Relaxed surfaces of Fe13Ge2 (C2/m)

Miller indices refer to the conventional cell with roughly a = 12.2 Å, b = 4.1 Å, c = 7.5 Å, beta = 105.8°. A slab's termination, or an adsorbate's site, needn't be the most stable one. Unless it was free, the lattice is the bulk crystal's, which may come from another functional.

A (010) slab (78 Fe and 12 Ge atoms, net moment 206.1 μB), relaxed in r2SCAN:
90
Lattice="7.4081 0 0 3.4447 11.7815 0 0 0 24.3706" pbc="T T F"
Ge 1.963 1.545 6.912
Ge 8.889 10.236 6.912
Fe 0 0 7.124
Fe 4.673 0.85 7.1
Fe 6.641 2.364 7.135
Fe 3.864 3.188 7.128
Fe 1.236 3.94 7.068
Fe 5.781 4.709 7.053
Fe 5.071 7.072 7.053
Fe 9.617 7.842 7.068
Fe 6.988 8.593 7.128
Fe 4.212 9.418 7.135
Fe 6.18 10.932 7.1
Fe 3.099 5.534 7.161
Fe 7.754 6.247 7.161
Fe 6.029 0.384 9.109
Fe 3.331 1.18 9.077
Fe 7.967 1.925 9.086
Fe 5.241 2.738 9.102
Fe 2.496 3.531 9.146
Ge 7.192 4.309 9.144
Fe 4.479 5.075 9.127
Fe 1.722 5.891 9.147
Fe 6.374 6.706 9.127
Ge 3.661 7.472 9.144
Fe 8.357 8.251 9.146
Fe 5.612 9.044 9.102
Fe 2.885 9.857 9.086
Fe 7.522 10.602 9.077
Fe 4.824 11.397 9.109
Fe 0 0 11.149
Fe 4.652 0.828 11.144
Ge 1.961 1.564 11.125
Fe 6.633 2.363 11.149
Fe 4.22 9.419 11.149
Ge 8.892 10.218 11.125
Fe 6.201 10.953 11.144
Fe 3.897 3.165 11.17
Fe 1.19 3.961 11.191
Fe 5.789 4.714 11.179
Fe 3.097 5.51 11.189
Fe 7.756 6.272 11.189
Fe 5.064 7.067 11.179
Fe 9.663 7.82 11.191
Fe 6.955 8.617 11.17
Fe 6.034 0.381 13.181
Fe 3.341 1.176 13.191
Fe 7.941 1.929 13.18
Fe 5.233 2.726 13.2
Fe 2.497 3.528 13.222
Ge 7.17 4.327 13.246
Fe 4.479 5.062 13.227
Fe 1.722 5.891 13.222
Fe 6.374 6.719 13.227
Ge 3.683 7.455 13.246
Fe 8.355 8.253 13.222
Fe 5.62 9.055 13.2
Fe 2.912 9.852 13.18
Fe 7.512 10.605 13.191
Fe 4.819 11.4 13.181
Fe 0 0 15.224
Fe 4.651 0.815 15.244
Ge 1.939 1.582 15.227
Fe 6.635 2.36 15.224
Fe 4.218 9.422 15.224
Ge 8.914 10.2 15.227
Fe 6.201 10.966 15.244
Fe 3.89 3.153 15.268
Fe 1.163 3.966 15.285
Fe 5.8 4.711 15.294
Fe 3.101 5.507 15.261
Fe 7.751 6.275 15.261
Fe 5.053 7.07 15.294
Fe 9.69 7.815 15.285
Fe 6.963 8.628 15.268
Fe 6.032 0.356 17.209
Fe 5.266 2.702 17.243
Fe 2.489 3.527 17.235
Fe 1.722 5.891 17.247
Fe 8.363 8.255 17.235
Fe 5.587 9.079 17.243
Fe 4.821 11.425 17.209
Fe 3.349 1.182 17.318
Fe 7.894 1.951 17.303
Fe 4.458 5.041 17.271
Fe 6.395 6.741 17.271
Fe 2.958 9.83 17.303
Fe 7.504 10.6 17.318
Ge 7.167 4.346 17.459
Ge 3.686 7.436 17.459

A (60-1) slab (78 Fe and 12 Ge atoms, net moment 205.5 μB), relaxed in r2SCAN:
90
Lattice="4.0922 0 0 2.0461 21.3313 0 0 0 24.4632" pbc="T T F"
Ge 2.046 1.405 6.986
Ge 2.046 12.791 6.956
Fe 4.092 0.015 7.114
Fe 2.046 7.059 7.097
Fe 2.046 10.032 7.085
Fe 2.046 15.602 7.15
Fe 2.046 18.461 7.07
Fe 4.092 2.824 7.203
Fe 2.046 4.197 7.161
Fe 4.092 5.633 7.152
Fe 4.092 8.536 7.191
Fe 4.092 11.412 7.16
Fe 4.092 14.208 7.233
Fe 4.092 17.011 7.177
Fe 4.092 19.945 7.207
Fe 4.092 4.224 9.137
Fe 4.092 7.078 9.087
Fe 4.092 9.996 9.132
Fe 2.046 17.093 9.115
Fe 4.092 18.461 9.139
Fe 2.046 0.033 9.215
Fe 4.092 1.379 9.195
Fe 2.046 2.806 9.194
Fe 2.046 5.677 9.164
Ge 2.046 8.544 9.161
Fe 2.046 11.367 9.184
Fe 4.092 12.788 9.196
Fe 2.046 14.196 9.154
Fe 4.092 15.636 9.205
Ge 2.046 19.904 9.187
Fe 2.046 1.421 11.247
Fe 4.092 2.864 11.19
Fe 2.046 4.227 11.198
Ge 4.092 5.668 11.173
Fe 2.046 7.14 11.231
Fe 4.092 8.53 11.175
Fe 2.046 9.97 11.224
Fe 4.092 11.368 11.19
Fe 2.046 12.812 11.222
Fe 4.092 14.199 11.186
Ge 2.046 15.662 11.195
Fe 4.092 17.104 11.216
Fe 2.046 18.459 11.242
Fe 4.092 19.907 11.214
Fe 2.046 21.328 11.25
Fe 2.046 5.699 13.216
Fe 4.092 7.123 13.213
Fe 2.046 8.545 13.249
Fe 4.092 9.993 13.221
Fe 2.046 11.348 13.248
Fe 4.092 15.639 13.241
Fe 4.092 18.482 13.239
Fe 4.092 21.311 13.232
Ge 4.092 1.452 13.291
Fe 2.046 2.893 13.265
Fe 4.092 4.256 13.273
Ge 4.092 12.789 13.268
Fe 2.046 14.252 13.277
Fe 2.046 17.083 13.274
Fe 2.046 19.921 13.288
Fe 2.046 7.087 15.248
Fe 2.046 1.443 15.299
Fe 4.092 2.896 15.327
Fe 2.046 4.314 15.27
Fe 4.092 5.741 15.268
Ge 4.092 8.547 15.276
Fe 2.046 9.99 15.325
Fe 4.092 11.359 15.348
Fe 2.046 12.816 15.258
Fe 4.092 14.255 15.309
Fe 2.046 15.664 15.267
Fe 4.092 17.085 15.28
Fe 2.046 18.456 15.331
Ge 4.092 19.908 15.302
Fe 4.092 0.042 15.377
Fe 2.046 14.244 17.23
Fe 4.092 1.487 17.311
Fe 2.046 2.923 17.302
Fe 4.092 4.296 17.26
Fe 4.092 7.105 17.349
Fe 2.046 8.506 17.256
Fe 2.046 11.44 17.287
Fe 4.092 12.849 17.314
Fe 2.046 17.04 17.303
Fe 2.046 19.916 17.272
Fe 2.046 0.061 17.366
Fe 4.092 9.991 17.393
Fe 4.092 18.42 17.378
Ge 2.046 5.715 17.478
Ge 4.092 15.66 17.508

A (31-3) slab (78 Fe and 12 Ge atoms, net moment 206.9 μB), relaxed in r2SCAN:
90
Lattice="8.6802 0 0 -1.4713 10.1263 0 0 0 24.3861" pbc="T T F"
Ge 7.27 0 6.97
Ge 5.713 6.059 6.98
Fe 2.81 2.015 7.078
Fe 5.844 2.029 7.081
Fe -0.017 6.085 7.138
Fe 1.376 8.102 7.108
Fe 4.35 8.133 7.11
Fe -0.091 10.116 7.144
Fe 4.343 0.002 7.21
Fe 0.003 2.093 7.162
Fe 4.326 3.96 7.18
Fe 7.193 4.044 7.152
Fe 1.451 4.076 7.151
Fe 2.914 6.107 7.161
Fe 7.228 8.07 7.201
Fe 2.857 0.011 9.087
Fe 8.662 0.018 9.147
Ge 4.336 2.035 9.132
Fe -0.038 4.065 9.115
Fe 2.891 4.081 9.106
Fe 5.794 4.092 9.15
Fe 1.42 6.07 9.133
Fe 7.213 6.107 9.144
Fe 5.833 0.027 9.173
Fe 1.449 2.044 9.164
Fe 7.216 2.045 9.152
Fe 4.336 6.073 9.161
Fe -0.018 8.123 9.158
Ge 2.884 8.121 9.167
Fe 5.747 8.126 9.154
Fe -0.03 2.065 11.14
Fe -0.017 6.136 11.15
Ge 1.459 0.031 11.185
Fe 4.336 0.045 11.16
Fe 7.251 0.048 11.192
Fe 2.922 2.071 11.215
Fe 5.79 2.064 11.184
Ge 1.437 4.104 11.151
Fe 4.329 4.084 11.171
Fe 7.236 4.09 11.201
Fe 5.762 6.107 11.155
Fe 2.91 6.153 11.175
Fe 1.434 8.118 11.199
Fe 4.348 8.15 11.206
Fe 7.195 8.107 11.194
Fe 0.016 0.045 13.237
Fe 5.769 0.027 13.212
Fe 2.917 0.073 13.231
Fe 1.442 2.09 13.185
Fe 4.35 2.096 13.215
Ge 7.241 2.077 13.235
Fe 0.028 4.116 13.246
Fe 2.889 4.117 13.202
Fe 5.757 4.11 13.171
Fe 1.428 6.132 13.194
Fe 4.343 6.135 13.226
Ge 7.22 6.149 13.202
Fe 0.013 8.199 13.192
Fe 2.86 8.157 13.18
Fe 5.774 8.189 13.187
Fe 1.465 0.073 15.242
Fe 4.343 0.107 15.225
Fe 2.885 2.088 15.236
Fe 1.463 4.135 15.234
Fe 7.23 4.136 15.222
Fe 0.017 6.162 15.239
Fe 2.846 6.154 15.213
Fe 1.461 8.181 15.232
Ge 4.324 8.186 15.219
Fe 7.226 8.184 15.228
Fe 7.258 0.11 15.253
Fe 0.036 2.115 15.271
Fe 5.788 2.099 15.281
Ge 4.343 4.146 15.255
Fe 5.822 6.169 15.299
Fe 0.016 0.096 17.248
Fe 5.765 0.074 17.225
Fe 1.485 2.137 17.234
Fe 7.228 2.105 17.235
Fe 4.353 2.221 17.206
Fe -0.004 4.088 17.224
Fe 4.336 6.178 17.176
Fe 7.298 6.191 17.242
Fe -0.021 8.236 17.185
Fe 2.835 4.151 17.305
Fe 5.868 4.165 17.308
Fe 2.858 8.174 17.277
Fe 5.832 8.205 17.278
Ge 2.965 0.121 17.406
Ge 1.409 6.18 17.416

A (20-1) slab (26 Fe and 4 Ge atoms, net moment 68.6 μB), relaxed in r2SCAN:
30
Lattice="4.0922 0 0 2.0461 8.1871 0 0 0 24.4654" pbc="T T F"
Ge 4.092 4.983 7.208
Fe 2.046 1.343 7.608
Fe 2.046 6.235 7.823
Fe 4.092 2.697 8.194
Fe 4.092 7.273 8.603
Fe 2.046 3.931 8.781
Fe 4.092 0.401 9.114
Fe 4.092 5.114 9.655
Fe 2.046 1.668 9.857
Fe 2.046 6.36 10.314
Fe 4.092 2.886 10.659
Fe 4.092 7.643 10.994
Fe 2.046 4.137 11.293
Fe 4.092 0.611 11.658
Ge 4.092 5.38 12.135
Ge 2.046 1.867 12.33
Fe 2.046 6.636 12.807
Fe 4.092 3.11 13.173
Fe 4.092 7.791 13.472
Fe 2.046 4.361 13.806
Fe 4.092 0.887 14.152
Fe 4.092 5.579 14.608
Fe 2.046 2.133 14.81
Fe 2.046 6.846 15.352
Fe 4.092 3.316 15.684
Fe 4.092 8.161 15.862
Fe 2.046 4.55 16.271
Fe 4.092 1.012 16.642
Fe 4.092 5.904 16.858
Ge 2.046 2.264 17.258

A (312) slab (78 Fe and 12 Ge atoms, net moment 207.8 μB), relaxed in r2SCAN:
90
Lattice="8.6802 0 0 4.3178 10.1598 0 0 0 24.3476" pbc="T T F"
Ge 8.644 10.151 6.949
Ge 10.133 4.052 6.954
Fe 8.765 1.955 7.125
Fe 5.685 2.09 7.09
Fe 7.214 4.018 7.145
Fe 4.291 4.078 7.121
Fe 2.825 6.146 7.124
Fe 7.307 8.044 7.068
Fe 4.24 8.126 7.093
Fe 7.2 0.048 7.154
Fe 2.873 2.018 7.192
Fe 5.769 6.11 7.195
Fe 8.693 6.084 7.165
Fe 10.115 8.121 7.167
Fe 5.809 10.102 7.179
Fe 2.881 0.012 9.12
Fe 1.437 2.01 9.15
Fe 4.336 2 9.141
Fe 2.886 4.046 9.146
Fe 5.751 4.056 9.102
Fe 8.684 4.053 9.133
Fe 7.242 6.049 9.134
Fe 4.308 6.068 9.093
Fe 10.088 6.079 9.111
Ge 5.797 8.095 9.142
Fe 11.551 8.105 9.147
Fe 4.315 10.133 9.114
Fe 10.11 10.106 9.113
Ge 7.218 2.017 9.152
Fe 8.641 8.117 9.152
Fe 7.19 4.02 11.126
Fe 10.112 3.997 11.13
Fe 2.866 2.01 11.169
Fe 5.769 2.016 11.183
Fe 8.688 1.989 11.204
Fe 4.344 4.002 11.166
Ge 2.883 6.041 11.153
Fe 8.668 6.042 11.168
Fe 5.752 6.073 11.159
Fe 7.248 8.044 11.175
Fe 4.279 8.131 11.158
Fe 10.105 8.086 11.174
Fe 5.77 10.099 11.163
Ge 8.649 10.133 11.16
Fe 11.531 10.124 11.157
Fe 4.309 1.971 13.143
Fe 1.451 1.95 13.178
Fe 7.227 1.943 13.164
Fe 2.864 4.021 13.185
Fe 5.783 3.995 13.191
Ge 8.665 3.987 13.188
Fe 4.355 5.988 13.19
Fe 7.21 6.033 13.173
Fe 10.067 6.075 13.173
Fe 11.562 8.046 13.189
Ge 5.751 8.079 13.195
Fe 8.646 8.077 13.18
Fe 7.202 10.122 13.217
Fe 10.124 10.099 13.221
Fe 12.97 10.118 13.182
Ge 5.779 1.942 15.196
Fe 2.88 1.95 15.198
Fe 8.661 1.96 15.207
Fe 10.116 3.948 15.228
Fe 4.319 3.986 15.234
Fe 7.204 4.013 15.235
Ge 2.838 6.024 15.206
Fe 5.763 6.015 15.201
Fe 8.673 6.002 15.195
Fe 7.226 8.04 15.236
Fe 10.073 8.071 15.214
Fe 5.749 10.074 15.201
Fe 8.631 10.067 15.215
Fe 11.563 10.064 15.245
Fe 4.326 8.052 15.255
Fe 1.444 1.941 17.156
Fe 4.231 2.005 17.222
Fe 5.797 3.911 17.194
Fe 2.825 4.018 17.169
Fe 7.2 5.998 17.181
Fe 5.809 7.974 17.223
Fe 8.622 8.036 17.182
Fe 11.546 8.01 17.153
Fe 4.343 10.042 17.227
Fe 10.101 10.102 17.202
Fe 7.312 1.87 17.257
Fe 4.394 5.993 17.255
Fe 10.007 6.075 17.28
Ge 8.67 3.969 17.399
Ge 7.181 10.067 17.394

A (100) slab (26 Fe and 4 Ge atoms, net moment 69.6 μB), relaxed in r2SCAN:
30
Lattice="4.0922 0 0 0 7.4081 0 0 0 25.4812" pbc="T T F"
Fe 0 0.342 7.207
Fe 2.046 6.388 7.536
Fe 0 5.146 7.947
Ge 2.046 3.713 8.071
Fe 0 2.438 8.593
Fe 2.046 1.075 8.853
Fe 0 7.074 9.442
Fe 2.046 5.665 9.831
Fe 0 4.324 10.227
Fe 2.046 2.949 10.578
Fe 0 1.641 10.932
Ge 2.046 0.257 11.326
Fe 0 6.231 11.761
Fe 2.046 4.893 12.179
Fe 0 3.505 12.534
Fe 2.046 2.18 12.947
Fe 0 0.793 13.302
Fe 2.046 6.863 13.72
Ge 0 5.429 14.155
Fe 2.046 4.044 14.549
Fe 0 2.737 14.903
Fe 2.046 1.361 15.254
Fe 0 0.02 15.65
Fe 2.046 6.02 16.039
Fe 0 4.611 16.628
Fe 2.046 3.248 16.889
Ge 0 1.973 17.41
Fe 2.046 0.539 17.534
Fe 0 6.706 17.945
Fe 2.046 5.343 18.275

A (001) slab (26 Fe and 4 Ge atoms, net moment 69.1 μB), relaxed in r2SCAN with the first 12 atoms held:
30
Lattice="4.0922 0 0 -2.0461 6.1374 0 0 0 26.9469" pbc="T T F"
Fe 0 0.022 11.386
Fe 2.046 2.005 11.361
Fe 0 4.073 11.386
Fe 2.046 4.036 12.742
Fe 0 6.123 12.741
Fe 0 2.053 12.767
Fe 2.046 2.007 14.211
Fe 0 4.078 14.196
Ge 2.046 6.113 14.18
Fe 0 2.06 15.59
Fe 2.046 4.058 15.619
Fe 0 6.057 15.648
Fe 2.046 0.131 7.145
Ge 0 2.083 7.11
Fe 2.046 4.004 7.174
Fe 0 4.161 8.448
Fe 2.046 2.011 8.544
Fe 2.046 6.113 8.464
Fe 0 2.048 9.926
Fe 0 6.117 9.941
Ge 2.046 4.082 9.953
Ge 2.046 1.985 17.039
Fe 0 4.043 17.031
Fe 2.046 6.116 17.014
Fe 0 2.001 18.535
Fe 2.046 4.067 18.503
Fe 0 6.075 18.51
Fe 2.046 1.999 19.813
Fe 0 4.072 19.816
Fe 2.046 6.069 19.817

A (40-1) slab (52 Fe and 8 Ge atoms, net moment 137.2 μB), relaxed in r2SCAN with the first 22 atoms held:
60
Lattice="4.0922 0 0 2.0461 14.3579 0 0 0 26.0896" pbc="T T F"
Fe 2.046 1.407 10.923
Fe 4.092 2.853 11.082
Fe 2.046 4.19 11.305
Ge 4.092 5.614 11.513
Fe 2.046 7.06 11.771
Fe 4.092 8.433 11.909
Fe 2.046 9.858 12.154
Fe 4.092 11.256 12.3
Fe 2.046 12.681 12.545
Fe 4.092 14.054 12.683
Ge 4.092 1.142 12.941
Fe 2.046 2.566 13.149
Fe 4.092 3.903 13.372
Fe 2.046 5.349 13.531
Fe 4.092 6.756 13.747
Fe 2.046 8.163 13.962
Fe 4.092 9.609 14.121
Fe 2.046 10.946 14.345
Ge 4.092 12.37 14.553
Fe 2.046 13.816 14.811
Fe 2.046 0.831 14.948
Fe 4.092 2.255 15.193
Fe 4.092 3.378 7.282
Fe 2.046 4.864 7.313
Fe 4.092 6.197 7.535
Fe 2.046 7.615 7.672
Fe 4.092 9.033 7.957
Fe 2.046 10.506 8.061
Fe 4.092 11.859 8.331
Ge 2.046 13.257 8.348
Fe 2.046 0.288 8.682
Fe 4.092 1.607 8.969
Fe 2.046 3.012 9.007
Fe 4.092 4.489 9.278
Fe 2.046 5.932 9.518
Fe 4.092 7.32 9.65
Ge 2.046 8.754 9.925
Fe 4.092 10.188 10.089
Fe 2.046 11.535 10.328
Fe 4.092 12.961 10.508
Fe 2.046 14.332 10.712
Fe 2.046 3.66 15.36
Fe 4.092 5.084 15.566
Fe 2.046 6.437 15.733
Ge 4.092 7.885 15.973
Fe 2.046 9.304 16.208
Fe 4.092 10.64 16.403
Fe 2.046 12.109 16.545
Fe 4.092 13.511 16.736
Fe 4.092 0.601 17.059
Fe 2.046 2.033 17.194
Fe 4.092 3.376 17.327
Ge 2.046 4.759 17.724
Fe 4.092 6.15 17.813
Fe 2.046 7.567 17.91
Fe 4.092 9.014 18.269
Fe 2.046 10.455 18.359
Fe 4.092 11.853 18.515
Fe 2.046 13.175 18.77
Ge 2.046 0.249 18.919

A (11-2) slab (52 Fe and 8 Ge atoms, net moment 139.1 μB), relaxed in r2SCAN with the first 22 atoms held:
60
Lattice="6.4695 0 0 1.9087 10.0531 0 0 0 24.9282" pbc="T T F"
Fe 3.902 7.529 10.533
Fe 2.632 3.65 10.762
Fe 3.22 9.851 10.939
Ge 1.932 6.047 11.085
Ge 0.655 2.186 11.292
Fe 7.745 8.435 11.438
Fe 6.424 4.584 11.615
Fe 5.154 0.704 11.845
Fe 5.827 6.943 12.026
Fe 4.547 3.114 12.199
Fe 5.136 9.327 12.367
Fe 3.881 5.489 12.562
Fe 2.626 1.651 12.757
Fe 3.215 7.863 12.924
Fe 1.935 4.035 13.098
Fe 0.699 0.22 13.278
Fe 1.338 6.394 13.508
Fe 6.486 2.543 13.685
Ge 7.107 8.791 13.831
Ge 5.83 4.931 14.038
Fe 4.542 1.126 14.184
Fe 5.13 7.328 14.361
Fe 6.359 0.04 7.277
Fe 7.047 6.288 7.41
Fe 5.763 2.423 7.534
Fe 6.349 8.662 7.699
Fe 5.122 4.842 7.895
Fe 3.942 0.963 8.04
Ge 3.146 3.302 8.232
Fe 4.512 7.104 8.204
Ge 3.919 9.497 8.492
Fe 2.621 5.649 8.684
Fe 1.277 1.802 8.808
Fe 1.916 8.018 8.974
Fe 7.137 4.198 9.223
Fe 5.826 0.392 9.51
Fe 6.446 6.592 9.635
Fe 5.162 2.77 9.817
Fe 5.826 8.967 10.034
Fe 4.507 5.137 10.211
Fe 3.226 1.295 10.369
Fe 3.867 3.447 14.587
Fe 4.53 9.681 14.715
Fe 3.257 5.846 14.918
Fe 1.949 2.003 15.115
Fe 2.599 8.232 15.297
Fe 1.328 4.395 15.481
Fe 6.462 0.579 15.74
Fe 7.092 6.79 15.907
Fe 5.839 3.009 16.082
Fe 6.433 9.169 16.253
Fe 5.131 5.323 16.445
Ge 3.993 1.482 16.67
Fe 3.236 3.833 16.935
Ge 4.609 7.662 16.896
Fe 3.936 10.037 16.974
Fe 2.645 6.162 17.239
Fe 1.345 2.311 17.415
Fe 2.022 8.599 17.516
Fe 7.197 4.717 17.69

A (201) slab (78 Fe and 12 Ge atoms, net moment 209.7 μB), relaxed in r2SCAN:
90
Lattice="4.0922 0 0 0 21.7315 0 0 0 26.1886" pbc="T T F"
Fe 0 0.08 7.209
Ge 0 2.638 7.343
Ge 2.046 13.476 7.413
Fe 0 5.105 7.723
Fe 2.046 15.978 7.747
Fe 0 7.554 7.884
Fe 2.046 18.444 7.895
Fe 0 10.02 8.186
Fe 2.046 20.876 8.213
Fe 2.046 1.497 8.282
Fe 0 12.458 8.297
Fe 2.046 4.002 8.634
Fe 0 14.89 8.704
Fe 2.046 6.477 8.818
Fe 0 17.343 8.842
Fe 0 19.884 9.101
Fe 2.046 8.991 9.152
Fe 2.046 11.515 9.337
Fe 0 0.684 9.489
Fe 0 3.188 9.776
Fe 2.046 14.039 9.811
Fe 0 5.619 10.024
Fe 2.046 16.487 10.044
Fe 0 8.113 10.206
Fe 2.046 18.969 10.226
Fe 0 10.536 10.482
Fe 2.046 21.392 10.553
Ge 2.046 2.146 10.787
Ge 0 13.02 10.822
Fe 2.046 4.655 11.077
Fe 0 15.522 11.112
Ge 2.046 7.155 11.323
Ge 0 18.014 11.338
Fe 2.046 9.658 11.586
Fe 0 20.504 11.611
Fe 0 1.205 11.922
Fe 2.046 12.069 11.895
Fe 0 3.713 12.162
Fe 2.046 14.573 12.19
Fe 0 6.154 12.419
Fe 2.046 17.013 12.442
Fe 0 8.658 12.666
Fe 2.046 19.514 12.696
Fe 2.046 0.272 12.929
Fe 0 11.15 12.892
Fe 2.046 2.785 13.259
Fe 0 13.638 13.297
Fe 2.046 5.274 13.493
Fe 0 16.131 13.523
Fe 2.046 7.775 13.747
Fe 0 18.635 13.77
Fe 2.046 10.216 13.999
Fe 0 21.075 14.026
Fe 0 1.852 14.267
Fe 2.046 12.72 14.294
Fe 0 4.284 14.578
Fe 2.046 15.13 14.602
Ge 0 6.775 14.851
Ge 2.046 17.633 14.865
Fe 0 9.266 15.077
Fe 2.046 20.133 15.111
Ge 2.046 0.911 15.401
Ge 0 11.768 15.366
Fe 2.046 3.396 15.636
Fe 0 14.253 15.707
Fe 2.046 5.819 15.962
Fe 0 16.676 15.982
Fe 2.046 8.301 16.144
Fe 0 19.17 16.164
Fe 2.046 10.749 16.378
Fe 0 21.601 16.413
Fe 0 2.372 16.7
Fe 2.046 13.273 16.851
Fe 2.046 15.797 17.037
Fe 0 4.905 17.087
Fe 0 7.445 17.346
Fe 2.046 18.312 17.371
Fe 0 9.898 17.485
Fe 2.046 20.786 17.554
Fe 2.046 1.559 17.907
Fe 0 12.33 17.891
Fe 2.046 3.913 17.976
Fe 0 14.769 18.003
Fe 2.046 6.344 18.294
Fe 0 17.234 18.304
Fe 2.046 8.81 18.442
Fe 0 19.683 18.465
Ge 0 0.418 18.846
Ge 2.046 11.313 18.776
Fe 0 2.976 18.98

A (110) slab (78 Fe and 12 Ge atoms, net moment 208 μB), relaxed in r2SCAN:
90
Lattice="6.4695 0 0 2.525 14.2814 0 0 0 25.737" pbc="T T F"
Fe 6.316 0.128 7.216
Fe 6.334 2.832 7.477
Fe 4.329 10.064 7.495
Ge 4.414 12.826 7.597
Ge 6.422 5.665 7.666
Fe 1.858 1.342 7.911
Fe 6.315 8.443 7.913
Fe 1.917 4.158 8.135
Fe 6.398 11.313 8.117
Fe 1.951 6.997 8.313
Fe 6.486 14.123 8.286
Fe 3.877 2.728 8.554
Fe 1.889 9.862 8.565
Fe 3.893 5.546 8.818
Fe 8.376 12.669 8.882
Fe 5.772 1.241 9.205
Fe 3.823 8.373 9.161
Fe 5.799 4.037 9.406
Fe 3.822 11.187 9.421
Fe 5.744 6.921 9.662
Fe 3.769 14.067 9.665
Fe 1.271 2.605 9.904
Fe 5.765 9.744 9.881
Fe 1.278 5.451 10.155
Fe 5.756 12.594 10.154
Ge 3.235 1.114 10.42
Ge 7.719 8.249 10.432
Fe 3.206 3.931 10.633
Fe 7.677 11.055 10.648
Fe 3.215 6.767 10.921
Fe 7.692 13.906 10.962
Fe 5.184 2.511 11.231
Fe 3.21 9.634 11.204
Ge 5.178 5.289 11.462
Ge 3.184 12.425 11.46
Fe 0.646 0.986 11.728
Fe 5.152 8.127 11.721
Fe 7.134 3.82 11.973
Fe 5.155 10.962 11.974
Fe 7.136 6.632 12.239
Fe 5.155 13.771 12.243
Fe 2.569 2.394 12.477
Fe 7.068 9.534 12.481
Fe 2.585 5.187 12.731
Fe 7.068 12.324 12.75
Fe 4.499 0.881 13.006
Fe 2.541 8.025 12.987
Fe 4.515 3.674 13.26
Fe 2.541 10.815 13.256
Fe 4.454 6.578 13.494
Fe 2.473 13.718 13.498
Fe 6.419 2.248 13.764
Fe 4.454 9.388 13.763
Fe 6.438 5.082 14.009
Fe 4.457 12.222 14.016
Ge 1.906 0.78 14.276
Ge 6.425 7.924 14.277
Fe 1.9 3.557 14.506
Fe 6.399 10.715 14.533
Fe 1.917 6.443 14.775
Fe 6.394 13.583 14.816
Fe 3.878 2.137 15.104
Fe 1.932 9.295 15.089
Ge 3.849 4.954 15.317
Ge 8.36 12.101 15.305
Fe 5.806 0.617 15.582
Fe 3.853 7.756 15.583
Fe 5.813 3.463 15.833
Fe 3.844 10.605 15.856
Fe 5.84 6.282 16.072
Fe 3.865 13.428 16.075
Fe 1.285 2.031 16.331
Fe 5.787 9.163 16.316
Fe 1.312 4.827 16.532
Fe 5.786 11.976 16.576
Fe 3.191 0.523 16.919
Fe 7.703 7.681 16.855
Fe 3.207 3.341 17.183
Fe 7.72 10.488 17.172
Fe 7.658 13.353 17.424
Fe 3.123 6.227 17.451
Fe 5.167 1.91 17.602
Fe 3.211 9.037 17.62
Fe 5.226 4.726 17.826
Fe 3.294 11.907 17.824
Ge 0.662 0.404 18.071
Ge 5.195 7.524 18.14
Fe 5.28 10.286 18.242
Fe 0.75 3.236 18.26
Fe 7.238 5.94 18.521

A (31-1) slab (52 Fe and 8 Ge atoms, net moment 139.9 μB), relaxed in r2SCAN with the first 21 atoms held:
60
Lattice="8.4389 0 0 3.999 7.4588 0 0 0 25.4501" pbc="T T F"
Fe 8.14 4.89 11.033
Ge 6.678 7.378 11.037
Fe 9.619 2.382 11.053
Ge 7.223 0.953 11.614
Fe 5.761 3.441 11.619
Fe 4.282 5.949 11.598
Fe 3.391 2.035 12.167
Fe 10.318 4.52 12.156
Fe 8.89 6.985 12.195
Fe 7.936 3.108 12.706
Fe 6.454 5.554 12.744
Fe 0.974 0.542 12.783
Fe 5.519 1.615 13.322
Fe 4.019 4.123 13.293
Fe 11.03 6.588 13.332
Fe 3.149 0.208 13.87
Ge 1.687 2.697 13.874
Fe 8.627 5.159 13.89
Fe 7.73 1.267 14.435
Ge 6.231 3.73 14.451
Fe 4.769 6.219 14.456
Fe 8.178 0.125 7.165
Fe 6.869 2.329 7.2
Fe 4.55 1.119 7.729
Fe 3.014 3.386 7.725
Fe 9.909 6.025 7.707
Ge 7.648 4.602 8.102
Fe 9.101 2.144 8.193
Fe 6.125 7.064 8.223
Ge 3.843 5.582 8.69
Fe 5.261 3.216 8.804
Fe 6.689 0.662 8.859
Fe 2.849 1.71 9.311
Fe 9.871 4.214 9.343
Fe 8.34 6.694 9.3
Fe 0.493 0.308 9.848
Fe 7.45 2.798 9.916
Fe 5.981 5.251 9.942
Fe 4.99 1.349 10.495
Fe 3.578 3.819 10.501
Fe 10.518 6.274 10.49
Fe 3.892 2.31 15.018
Fe 10.83 4.831 15.001
Fe 9.334 7.271 14.99
Fe 1.467 0.86 15.585
Fe 8.403 3.336 15.635
Fe 6.951 5.846 15.56
Fe 11.502 6.895 16.127
Fe 6.06 1.93 16.186
Fe 4.576 4.419 16.185
Fe 3.65 0.421 16.696
Fe 2.15 3.032 16.707
Ge 9.115 5.408 16.826
Fe 8.268 1.498 17.248
Fe 6.758 4.056 17.225
Ge 5.27 6.495 17.399
Fe 5.887 0.193 17.715
Fe 4.335 2.572 17.739
Fe 3.045 5.136 17.786
Fe 2.067 1.259 18.265

A (10-1) slab (39 Fe and 6 Ge atoms, net moment 105 μB), relaxed in r2SCAN with the first 15 atoms held:
45
Lattice="4.0922 0 0 0 12.4303 0 0 0 25.8199" pbc="T T F"
Fe 0 4.85 11.74
Fe 0 9.805 11.729
Fe 0 2.362 11.759
Fe 0 7.349 11.79
Fe 0 12.305 11.778
Fe 2.046 0.706 12.879
Fe 2.046 3.16 12.938
Fe 2.046 8.094 12.923
Ge 2.046 10.621 12.915
Fe 2.046 5.639 12.952
Ge 0 1.5 14.114
Fe 0 4.026 14.106
Fe 0 6.482 14.077
Fe 0 8.96 14.091
Fe 0 11.414 14.15
Fe 0 6.562 7.175
Fe 0 8.96 7.21
Ge 0 11.473 7.201
Fe 2.046 7.419 8.196
Fe 2.046 12.389 8.246
Fe 2.046 9.923 8.258
Fe 2.046 4.897 8.351
Fe 0 0.67 9.367
Ge 0 3.173 9.367
Fe 0 5.674 9.367
Fe 0 8.17 9.449
Fe 0 10.659 9.504
Fe 2.046 1.605 10.465
Fe 2.046 4.047 10.636
Ge 2.046 6.545 10.603
Fe 2.046 9.046 10.599
Fe 2.046 11.548 10.562
Fe 2.046 12.247 15.212
Fe 2.046 2.311 15.315
Fe 2.046 7.19 15.291
Fe 2.046 4.691 15.35
Fe 2.046 9.682 15.397
Fe 0 8.217 16.341
Fe 0 0.677 16.411
Ge 0 5.666 16.411
Fe 0 10.658 16.408
Fe 0 3.136 16.469
Fe 2.046 1.43 17.531
Fe 2.046 11.376 17.521
Fe 0 12.338 18.516
